Relaxed structures: F-43m GaN(110) on Ia-3 Y2O3(110)

6 cells of GaN(110) on 1 of Y2O3(110), with [1-14] along [1-1-1]; the film is strained by −3.9% and −3.9% in the plane and +2.5% along its normal. The learned potential PET-MAD placed the film on the substrate, for up to three pairs of terminations. DFT then relaxed up to 6 Å on each side of the interface, with the rest of the substrate held and the rest of the film rigid, and the same atoms of each slab alone.

The strained slab of F-43m GaN(110) alone (72 Ga and 72 N atoms), relaxed in r2SCAN+rVV10:
144
Lattice="9.167 0 0 -3.0557 8.6428 0 0 0 32" pbc="T T F"
N 0.645 0.454 6.978
N 4.719 1.894 6.978
N -0.374 3.335 6.978
N 3.7 4.775 6.978
N -1.392 6.216 6.978
N 2.682 7.656 6.978
Ga 6.136 0.775 7.218
Ga 1.043 2.215 7.218
Ga 5.117 3.656 7.218
Ga 0.025 5.096 7.218
Ga 4.099 6.536 7.218
Ga -0.994 7.977 7.218
Ga 8.867 0.12 8.633
Ga 3.774 1.56 8.633
Ga 7.848 3.001 8.633
Ga 2.756 4.441 8.633
Ga 6.83 5.882 8.633
Ga 1.737 7.322 8.633
N 7.303 1.188 8.675
N 2.21 2.628 8.675
N 6.284 4.068 8.675
N 1.191 5.509 8.675
N 5.266 6.949 8.675
N 0.173 8.39 8.675
N 0.67 0.463 10.295
Ga 6.32 0.841 10.313
N 4.744 1.904 10.295
Ga 1.227 2.281 10.313
N -0.349 3.344 10.295
Ga 5.301 3.721 10.313
N 3.726 4.785 10.295
Ga 0.209 5.162 10.313
N -1.367 6.225 10.295
Ga 4.283 6.602 10.313
N 2.707 7.666 10.295
Ga -0.81 8.043 10.313
Ga 8.872 0.123 11.923
N 7.297 1.186 11.93
Ga 3.78 1.563 11.923
N 2.204 2.627 11.93
Ga 7.854 3.004 11.923
N 6.279 4.067 11.93
Ga 2.761 4.444 11.923
N 1.186 5.508 11.93
Ga 6.835 5.885 11.923
N 5.26 6.948 11.93
Ga 1.742 7.325 11.923
N 0.167 8.389 11.93
N 0.675 0.466 13.552
Ga 6.324 0.843 13.553
N 4.75 1.906 13.552
Ga 1.231 2.284 13.553
N -0.343 3.347 13.552
Ga 5.305 3.724 13.553
N 3.731 4.787 13.552
Ga 0.212 5.165 13.553
N -1.362 6.228 13.552
Ga 4.286 6.605 13.553
N 2.712 7.668 13.552
Ga -0.806 8.046 13.553
Ga 8.87 0.123 15.182
N 7.296 1.186 15.182
Ga 3.777 1.563 15.182
N 2.203 2.627 15.182
Ga 7.851 3.004 15.182
N 6.277 4.067 15.182
Ga 2.759 4.444 15.182
N 1.185 5.507 15.182
Ga 6.833 5.885 15.182
N 5.259 6.948 15.182
Ga 1.74 7.325 15.182
N 0.166 8.388 15.182
N 0.675 0.466 16.811
Ga 6.324 0.843 16.812
N 4.75 1.906 16.811
Ga 1.231 2.284 16.812
N -0.343 3.347 16.811
Ga 5.305 3.724 16.812
N 3.731 4.787 16.811
Ga 0.212 5.165 16.812
N -1.362 6.228 16.811
Ga 4.286 6.605 16.812
N 2.712 7.668 16.811
Ga -0.806 8.046 16.812
Ga 8.87 0.123 18.441
N 7.296 1.186 18.441
Ga 3.777 1.563 18.441
N 2.203 2.627 18.441
Ga 7.851 3.004 18.441
N 6.277 4.067 18.441
Ga 2.759 4.444 18.441
N 1.185 5.507 18.441
Ga 6.833 5.885 18.441
N 5.259 6.948 18.441
Ga 1.74 7.325 18.441
N 0.166 8.388 18.441
N 0.675 0.466 20.07
Ga 6.324 0.843 20.07
N 4.75 1.906 20.07
Ga 1.231 2.284 20.07
N -0.343 3.347 20.07
Ga 5.305 3.724 20.07
N 3.731 4.787 20.07
Ga 0.212 5.165 20.07
N -1.362 6.228 20.07
Ga 4.286 6.605 20.07
N 2.712 7.668 20.07
Ga -0.806 8.046 20.07
Ga 8.862 0.121 21.678
N 7.287 1.183 21.701
Ga 3.769 1.561 21.678
N 2.195 2.624 21.701
Ga 7.843 3.002 21.678
N 6.269 4.064 21.701
Ga 2.75 4.442 21.678
N 1.176 5.505 21.701
Ga 6.825 5.882 21.678
N 5.25 6.945 21.701
Ga 1.732 7.323 21.678
N 0.158 8.386 21.701
N 0.679 0.467 23.316
N 4.754 1.907 23.316
N -0.339 3.348 23.316
N 3.735 4.788 23.316
N -1.358 6.229 23.316
N 2.716 7.669 23.316
Ga 6.316 0.84 23.361
Ga 1.224 2.281 23.361
Ga 5.298 3.721 23.361
Ga 0.205 5.162 23.361
Ga 4.279 6.602 23.361
Ga -0.814 8.043 23.361
Ga 8.678 0.056 24.765
Ga 3.586 1.497 24.765
Ga 7.66 2.937 24.765
Ga 2.567 4.378 24.765
Ga 6.641 5.818 24.765
Ga 1.549 7.258 24.765
N 7.267 1.177 25.012
N 2.174 2.617 25.012
N 6.248 4.058 25.012
N 1.155 5.498 25.012
N 5.23 6.939 25.012
N 0.137 8.379 25.012

The interface (72 Ga, 72 N, 60 O and 40 Y atoms), relaxed in r2SCAN+rVV10:
244
Lattice="9.167 0 0 -3.0557 8.6428 0 0 0 50.4" pbc="T T F"
O 5.155 0.825 6.808
O 5.423 8.007 6.821
Y 1.737 5.123 6.855
O 3.927 5.138 6.895
O -0.431 5.522 7.018
Y 4.38 2.929 7.056
O 2.05 3.072 7.142
Y -1.753 7.263 7.069
Y 7.308 1.183 7.229
O 6.492 3.27 7.204
Y 4.395 6.605 8.434
O -0.757 8.548 8.434
O 2.039 6.404 8.565
O -0.489 2.272 8.719
Y -1.496 4.283 8.684
O 6.604 6.33 8.84
Y 1.501 8.625 8.751
Y 1.686 2.013 9.037
O 6.793 0.095 9.087
O 4.019 2.173 9.08
O 6.594 3.25 10.498
O 4.067 5.609 10.477
Y -1.328 7.403 10.45
O -0.473 5.261 10.582
Y 7.82 1.367 10.661
O 2.052 3.471 10.747
Y 1.728 5.679 10.681
O 0.85 0.788 10.836
O 0.835 7.836 10.823
Y 4.398 3.394 10.902
O 3.917 8.638 12.211
Y 7.441 4.462 12.287
O -2.329 6.713 12.292
O 3.783 1.839 12.449
Y 1.528 2.161 12.53
Y 4.583 6.482 12.53
O -0.727 2.482 12.611
O 5.25 4.326 12.849
O 2.329 6.251 12.768
Y 1.726 8.502 12.773
Y 7.838 0.94 14.158
O 2.194 3.515 14.237
O -0.862 5.123 14.246
O 0.994 0.853 14.319
Y 4.385 2.96 14.401
Y -1.726 7.282 14.401
O 0.473 7.704 14.484
O 5.638 1.08 14.565
Y 1.329 5.542 14.644
O 5.117 7.377 14.557
O 8.173 2.119 16.035
Y 1.329 2.301 16.029
O 5.385 4.231 15.953
O 2.583 6.624 16.191
Y 4.583 0 16.272
Y -1.528 4.321 16.272
O 3.529 2.018 16.354
Y 4.782 6.342 16.516
O -2.061 6.524 16.51
O 0.727 4.412 16.592
Y 4.782 3.101 17.9
O 0.994 1.265 17.988
O 0.473 7.563 17.98
O 5.638 0.939 18.061
Y 7.838 1.361 18.144
Y 1.726 5.683 18.144
O 5.117 7.789 18.226
O 6.973 3.52 18.299
O 3.917 5.128 18.307
Y -1.726 7.703 18.387
O 0.933 4.34 19.725
Y 4.379 0.134 19.795
O 3.836 2.386 19.821
O 6.822 6.178 19.929
Y 1.583 2.182 19.98
Y 4.558 6.496 20.023
Y -1.273 4.213 20.158
O 2.324 6.776 20.157
O 2.148 0.001 20.257
O 8.476 1.938 20.274
O 5.419 0.822 21.625
O 6.601 3.511 21.74
O 4.062 5.105 21.784
Y 1.752 5.224 21.764
Y -1.673 7.228 21.851
O 5.229 7.827 21.911
Y 4.427 2.923 22.001
O 2.063 2.994 22
O -0.427 5.395 22.033
Y 7.479 1.337 22.18
O -0.308 8.466 22.909
Y 4.527 6.355 23.503
Y 7.584 4.298 23.569
Y 4.723 0.224 23.68
Y 1.632 1.487 23.686
O 2.399 6.657 23.74
O -0.369 2.332 23.767
O 6.099 2.119 23.916
O 6.671 6.325 23.949
O 3.55 2.126 24.13
N 4.466 8.071 25.408
N 1.417 3.954 25.545
N 4.6 4.32 25.498
Ga 5.953 2.947 25.613
N -1.591 8.54 25.615
Ga -0.127 2.919 25.719
Ga 3.12 3.175 25.659
Ga 2.855 7.108 25.744
Ga 6.187 7.287 25.661
N 7.535 4.004 25.76
N 1.436 8.303 25.824
Ga -0.158 7.422 25.939
Ga 7.514 0.611 27.084
N -0.15 1.782 27.249
N 6.038 1.836 27.199
N 3.012 1.97 27.246
Ga 1.407 4.95 27.205
Ga 4.57 5.114 27.235
Ga 1.476 0.84 27.294
Ga 4.486 0.785 27.343
Ga -1.632 5.033 27.313
N -0.091 6.146 27.302
N 2.934 6.082 27.315
N 6.091 6.253 27.279
N 4.471 8.334 28.829
Ga -0.119 2.846 28.892
Ga 2.988 2.942 28.901
Ga 6.04 2.864 28.863
N 1.404 3.988 28.89
N 4.54 4.042 28.867
N 7.55 4.003 28.927
Ga -0.081 7.214 28.936
Ga 2.952 7.189 28.899
Ga 6.043 7.266 28.898
N 1.44 8.344 28.932
N -1.581 8.385 28.894
Ga 1.455 0.747 30.532
Ga 4.498 0.741 30.538
Ga 7.541 0.71 30.491
N -0.096 1.838 30.524
N 2.979 1.882 30.517
N 6.028 1.859 30.51
Ga -1.622 5.048 30.528
Ga 1.434 5.033 30.51
Ga 4.515 5.054 30.51
N -0.089 6.17 30.532
N 2.967 6.163 30.523
N 6.032 6.203 30.511
Ga -0.086 2.89 32.146
Ga 2.97 2.89 32.146
Ga 6.025 2.89 32.146
N 1.443 4.02 32.145
N 4.498 4.02 32.145
N 7.554 4.02 32.145
Ga -0.086 7.212 32.146
Ga 2.97 7.212 32.146
Ga 6.025 7.212 32.146
N -1.613 8.341 32.145
N 1.443 8.341 32.145
N 4.498 8.341 32.145
Ga 1.442 0.73 33.775
Ga 4.497 0.73 33.775
Ga 7.553 0.73 33.775
N -0.085 1.859 33.775
N 2.971 1.859 33.775
N 6.026 1.859 33.775
Ga -1.614 5.051 33.775
Ga 1.442 5.051 33.775
Ga 4.497 5.051 33.775
N -0.085 6.181 33.775
N 2.971 6.181 33.775
N 6.026 6.181 33.775
Ga -0.086 2.89 35.405
Ga 2.97 2.89 35.405
Ga 6.025 2.89 35.405
N 1.443 4.02 35.404
N 4.498 4.02 35.404
N 7.554 4.02 35.404
Ga -0.086 7.212 35.405
Ga 2.97 7.212 35.405
Ga 6.025 7.212 35.405
N -1.613 8.341 35.404
N 1.443 8.341 35.404
N 4.498 8.341 35.404
Ga 1.442 0.73 37.034
Ga 4.497 0.73 37.034
Ga 7.553 0.73 37.034
N -0.085 1.859 37.034
N 2.971 1.859 37.034
N 6.026 1.859 37.034
Ga -1.614 5.051 37.034
Ga 1.442 5.051 37.034
Ga 4.497 5.051 37.034
N -0.085 6.181 37.034
N 2.971 6.181 37.034
N 6.026 6.181 37.034
Ga -0.086 2.89 38.663
Ga 2.97 2.89 38.663
Ga 6.025 2.89 38.663
N 1.443 4.02 38.663
N 4.498 4.02 38.663
N 7.554 4.02 38.663
Ga -0.086 7.212 38.663
Ga 2.97 7.212 38.663
Ga 6.025 7.212 38.663
N -1.613 8.341 38.663
N 1.443 8.341 38.663
N 4.498 8.341 38.663
Ga 1.441 0.738 40.271
Ga 4.497 0.738 40.271
Ga 7.553 0.738 40.271
N -0.085 1.868 40.294
N 2.971 1.868 40.294
N 6.026 1.868 40.294
Ga -1.614 5.059 40.271
Ga 1.441 5.059 40.271
Ga 4.497 5.059 40.271
N -0.085 6.189 40.294
N 2.971 6.189 40.294
N 6.026 6.189 40.294
N 1.443 4.016 41.908
N 4.499 4.016 41.908
N 7.554 4.016 41.908
N -1.613 8.337 41.908
N 1.443 8.337 41.908
N 4.499 8.337 41.908
Ga -0.086 2.898 41.954
Ga 2.97 2.898 41.954
Ga 6.026 2.898 41.954
Ga -0.086 7.22 41.954
Ga 2.97 7.22 41.954
Ga 6.026 7.22 41.954
Ga 1.441 0.932 43.358
Ga 4.497 0.932 43.358
Ga 7.552 0.932 43.358
Ga -1.615 5.254 43.358
Ga 1.441 5.254 43.358
Ga 4.497 5.254 43.358
N -0.086 1.89 43.605
N 2.97 1.89 43.605
N 6.025 1.89 43.605
N -0.086 6.211 43.605
N 2.97 6.211 43.605
N 6.025 6.211 43.605
